Relaxed surfaces of AgIrTe4 (P2/m)

Miller indices refer to the conventional cell with roughly a = 5.3 Å, b = 4.1 Å, c = 7.6 Å, beta = 90.8°. A slab's termination, or an adsorbate's site, needn't be the most stable one. Unless it was free, the lattice is the bulk crystal's, which may come from another functional.

A (100) slab with H added as an adsorbate (4 Ag, 1 H, 4 Ir and 16 Te atoms), relaxed in RPBE with the first 12 atoms held:
25
Lattice="-8.2773 0 0 -4.1387 -7.8062 0 0 0 22.912" pbc="T T F"
Te -8.277 -4.097 5.854
Te -4.139 -4.097 5.854
Te -6.208 -1.322 6.125
Te -2.069 -1.322 6.125
Ag -8.277 -7.498 7.078
Ag -4.139 -7.498 7.078
Ir -6.208 -3.603 7.557
Ir -2.069 -3.603 7.557
Te -10.347 -6.115 8.32
Te -6.208 -6.115 8.32
Te -8.277 -2.909 9.126
Te -4.139 -2.909 9.126
Te -4.139 -4.815 11.335
Te -8.277 -4.795 11.356
Te -6.234 -1.589 11.929
Te -2.043 -1.589 11.929
Ir -10.358 -4.027 12.909
Ir -6.196 -4.026 12.91
Ag -4.139 -0.099 12.971
Ag -8.277 -0.168 13.161
Te -10.292 -6.443 14.154
Te -6.263 -6.442 14.154
H -4.138 -1.816 14.53
Te -8.277 -3.578 14.601
Te -4.138 -3.53 14.615

A (100) slab (3 Ag, 3 Ir and 12 Te atoms), relaxed in r2SCAN+rVV10:
18
Lattice="4.0629 0 0 0 7.4243 0 0 0 27.8428" pbc="T T F"
Te 0 3.173 7.089
Te 2.031 6.072 7.277
Ag 0 0.174 8.331
Ir 2.031 3.846 8.729
Te 2.031 1.418 9.67
Te 0 4.698 10.187
Te 0 2.947 12.445
Te 2.031 6.223 12.68
Ag 0 0.157 13.921
Ir 2.031 3.869 13.921
Te 2.031 1.516 15.163
Te 0 4.792 15.398
Te 0 3.04 17.656
Te 2.031 6.32 18.173
Ir 2.031 3.893 19.114
Ag 0 0.141 19.512
Te 2.031 1.666 20.566
Te 0 4.565 20.754
